Relaxed surfaces of ZnTiF6 (R-3)

Miller indices refer to the conventional cell with roughly a = 5.1 Å, c = 13.6 Å. A slab's termination, or an adsorbate's site, needn't be the most stable one. Unless it was free, the lattice is the bulk crystal's, which may come from another functional.

A (01-12) slab (18 F, 3 Ti and 3 Zn atoms), relaxed in r2SCAN:
24
Lattice="5.1478 0 0 0 5.3969 0 0 0 25.715" pbc="T T F"
F 4.693 0.165 7.336
F 1.147 1.774 8.677
F 1.573 4.549 8.709
Ti 0.066 0.257 9.016
Zn 2.592 2.969 9.281
F 3.749 1.395 9.419
F 4.192 4.104 9.436
F 0.514 0.359 10.894
F 1.918 3.072 11.113
F 4.047 2.129 12.399
F 3.542 4.723 12.423
Zn 0 0.487 12.858
Ti 2.574 3.185 12.858
F 1.606 1.648 13.292
F 1.101 4.242 13.316
F 3.23 3.299 14.602
F 4.633 0.615 14.821
F 0.956 2.266 16.279
F 1.399 4.975 16.296
Zn 2.556 3.402 16.434
Ti 5.082 0.717 16.699
F 3.575 1.822 17.006
F 4 4.596 17.038
F 0.455 0.808 18.379

A (11-26) slab (42 F, 7 Ti and 7 Zn atoms), relaxed in r2SCAN:
56
Lattice="7.4583 0 0 -3.553 8.1777 0 0 0 27.7654" pbc="T T F"
F 0.365 6.216 7.171
F 0.773 3.627 7.538
F 2.555 5.339 8.435
Ti 0.61 5.081 8.495
F -1.325 4.779 8.685
Zn 4.35 5.319 9.064
F 0.003 1.507 9.241
F -2.747 7.178 9.248
F 0.415 6.663 9.703
F 0.892 4.144 10.172
F 2.353 0.783 10.327
Ti 0.507 0.4 10.509
Zn 4.224 0.15 10.61
F 2.627 7.953 10.687
F 3.955 4.553 10.771
F 4.683 2.062 11.004
F 0.276 1.71 11.818
F -2.607 7.34 11.945
F -1.268 4.018 12.017
Zn 0.714 3.646 12.06
Ti 4.428 3.46 12.265
F 2.617 3.03 12.382
F 0.34 8.025 12.525
F 1.165 5.515 12.619
F 4.145 4.932 13.366
F 4.87 2.347 13.661
F 2.657 7.41 13.698
Zn -2.849 6.864 13.883
Ti 0.881 6.864 13.883
F 0.445 3.202 14.104
F -0.896 6.317 14.068
F 1.169 0.618 14.399
F 4.149 0.034 15.146
F 1.421 5.703 15.24
F 2.697 2.519 15.384
Ti 0.886 2.09 15.501
F 6.582 1.531 15.748
Zn 4.6 1.904 15.706
F 4.369 6.387 15.82
F 5.038 3.84 15.948
F 0.632 3.487 16.761
F 1.36 0.996 16.994
F -0.865 5.775 17.079
Zn 1.091 5.399 17.156
Ti 4.808 5.149 17.256
F 2.962 4.767 17.438
F 4.422 1.406 17.594
F 1.346 7.064 18.063
F 5.312 4.043 18.524
F 4.508 6.549 18.518
Zn 0.964 0.231 18.702
F 6.639 0.771 19.08
F 2.759 0.211 19.33
Ti 4.705 0.468 19.271
F 4.541 1.923 20.227
F 1.396 7.512 20.594

A (2-1-16) slab (42 F, 7 Ti and 7 Zn atoms), relaxed in r2SCAN:
56
Lattice="7.4583 0 0 -3.553 8.1777 0 0 0 28.4858" pbc="T T F"
F 0.106 2.718 7.245
F 0.474 4.949 8.666
F 2.153 2.899 8.908
Ti 0.218 3.227 8.918
F 5.727 3.482 8.997
F -0.011 8.009 9.131
F -0.08 1.37 9.495
Zn 3.924 3.19 9.533
F 4.321 1.731 10.691
F 3.499 4.627 10.741
F 2.065 7.609 10.724
F 0.346 3.536 10.862
Ti 0.237 8.075 10.874
Zn 0.014 0.132 10.96
F 1.97 0.413 11.087
F -0.231 6.321 11.266
F 4.209 6.682 12.095
F 6.885 1.259 12.446
F 5.511 4.369 12.389
Zn 0.041 4.71 12.411
Ti 3.745 4.932 12.628
F 1.932 5.359 12.71
F 4.011 0.302 12.752
F 3.301 3.157 12.984
F 0.303 3.303 13.819
F 1.597 1.02 13.975
F -0.446 5.916 14.091
Ti -0.176 1.544 14.243
Zn 3.553 1.544 14.243
F 3.999 5.35 14.395
F 5.509 2.068 14.511
F 3.25 7.962 14.667
F 0.252 8.108 15.502
F 3.095 2.785 15.734
F 1.621 5.906 15.776
Ti -0.192 6.333 15.858
F 0.221 1.829 16.04
Zn 3.512 6.555 16.074
F -1.958 6.896 16.097
F -0.656 4.583 16.391
F 3.784 4.944 17.22
F 5.136 2.674 17.399
Zn -0.366 2.956 17.526
Ti 3.316 3.19 17.612
F 3.207 7.729 17.623
F 0.054 6.639 17.745
F 2.785 1.356 17.794
F 1.488 3.656 17.762
F -0.272 1.718 18.991
Zn -0.371 8.076 18.953
F 3.564 3.256 19.355
F -2.174 7.783 19.489
F 4.953 0.189 19.578
Ti 3.335 8.038 19.567
F 3.079 6.316 19.82
F 7 0.369 21.241
